Relaxed crystal structures

Ba2InO (Cmcm), relaxed in r2SCAN+rVV10:
{"group": "Cmcm", "cell": {"a": 4.02, "b": 21.277, "c": 5.376}, "sites": [["Ba", "4c", 0, 0.1053, 0.25], ["Ba", "4c", 0, 0.2891, 0.25], ["In", "4c", 0, 0.4596, 0.25], ["O", "4c", 0, 0.7093, 0.25]]}

Ba2InPb (Amm2), relaxed in r2SCAN+rVV10:
{"group": "Amm2", "cell": {"a": 4.831, "b": 5.211, "c": 12.971}, "sites": [["Ba", "2a", 0, 0, 0], ["Ba", "2b", 0.5, 0, 0.2755], ["In", "2a", 0, 0, 0.7094], ["Pb", "2b", 0.5, 0, 0.5648]]}

Ba7In3O2 (Cmmm), relaxed in r2SCAN+rVV10:
{"group": "Cmmm", "cell": {"a": 5.357, "b": 26.429, "c": 5.557}, "sites": [["Ba", "2a", 0, 0, 0], ["Ba", "4i", 0, 0.2047, 0], ["Ba", "4i", 0, 0.4003, 0], ["Ba", "4j", 0, 0.107, 0.5], ["In", "2c", 0.5, 0, 0.5], ["In", "4j", 0, 0.2916, 0.5], ["O", "4i", 0, 0.1042, 0]]}

Ba7In3O2 (I4/mmm), relaxed in r2SCAN+rVV10:
{"group": "I4/mmm", "cell": {"a": 5.423, "c": 28.929}, "sites": [["Ba", "2a", 0, 0, 0], ["Ba", "8g", 0, 0.5, 0.0943], ["Ba", "4e", 0, 0, 0.198], ["In", "2b", 0, 0, 0.5], ["In", "4e", 0, 0, 0.3225], ["O", "4e", 0, 0, 0.096]]}

Ba2ZnIn3 (Cm), relaxed in r2SCAN+rVV10:
{"group": "Cm", "cell": {"a": 11.913, "b": 5.102, "c": 8.491, "beta": 135.3}, "sites": [["Ba", "2a", 0, 0, 0], ["Ba", "2a", 0.1098, 0, 0.6086], ["Zn", "2a", 0.3882, 0, 0.5616], ["In", "2a", 0.3938, 0, 0.2178], ["In", "2a", 0.7028, 0, 0.0119], ["In", "2a", 0.7247, 0, 0.4032]]}

Ba2Cd3In (Cm), relaxed in r2SCAN+rVV10:
{"group": "Cm", "cell": {"a": 12.041, "b": 5.169, "c": 8.463, "beta": 134.25}, "sites": [["Ba", "2a", 0, 0, 0], ["Ba", "2a", 0.0985, 0, 0.604], ["Cd", "2a", 0.3828, 0, 0.5653], ["Cd", "2a", 0.71, 0, 0.4042], ["Cd", "2a", 0.7126, 0, 0.0226], ["In", "2a", 0.3854, 0, 0.2034]]}

Ba4In2O6(O2) (P4/mmm), relaxed in r2SCAN+rVV10:
{"group": "P4/mmm", "cell": {"a": 4.13, "c": 14.233}, "sites": [["Ba", "1c", 0.5, 0.5, 0], ["Ba", "2h", 0.5, 0.5, 0.2771], ["Ba", "1b", 0, 0, 0.5], ["In", "2g", 0, 0, 0.1591], ["O", "4i", 0, 0.5, 0.1281], ["O", "2g", 0, 0, 0.306], ["O", "2h", 0.5, 0.5, 0.4489]]}
